Relaxed surfaces of SrCaO4H2 (P21/m)

Miller indices refer to the conventional cell with roughly a = 6.5 Å, b = 3.9 Å, c = 8.6 Å, beta = 109.8°. A slab's termination, or an adsorbate's site, needn't be the most stable one. Unless it was free, the lattice is the bulk crystal's, which may come from another functional.

A (001) slab (4 Ca, 8 H, 16 O and 4 Sr atoms), relaxed in r2SCAN:
32
Lattice="3.8884 0 0 0 6.4594 0 0 0 31.018" pbc="T T F"
H 0.972 1.18 7.71
H 2.916 3.822 7.854
O 0.972 1.112 8.667
O 2.916 4.074 8.78
Sr 2.916 6.412 9.752
Ca 0.972 3.174 9.898
O 2.916 2.189 10.925
O 0.972 5.3 10.926
O 2.916 1.168 12.006
O 0.972 4.284 12.014
Ca 2.916 3.297 13.054
Sr 0.972 0.061 13.167
O 0.972 2.394 14.163
O 2.916 5.377 14.276
H 0.972 2.498 15.12
H 2.916 5.307 15.236
H 0.972 4.481 15.782
H 2.916 0.83 15.898
O 0.972 4.411 16.742
O 2.916 0.934 16.855
Sr 2.916 3.267 17.851
Ca 0.972 0.032 17.964
O 0.972 2.16 19.012
O 2.916 5.504 19.004
O 0.972 1.139 20.093
O 2.916 4.488 20.092
Ca 2.916 0.154 21.12
Sr 0.972 3.376 21.266
O 0.972 5.714 22.238
O 2.916 2.216 22.351
H 0.972 5.965 23.164
H 2.916 2.148 23.308
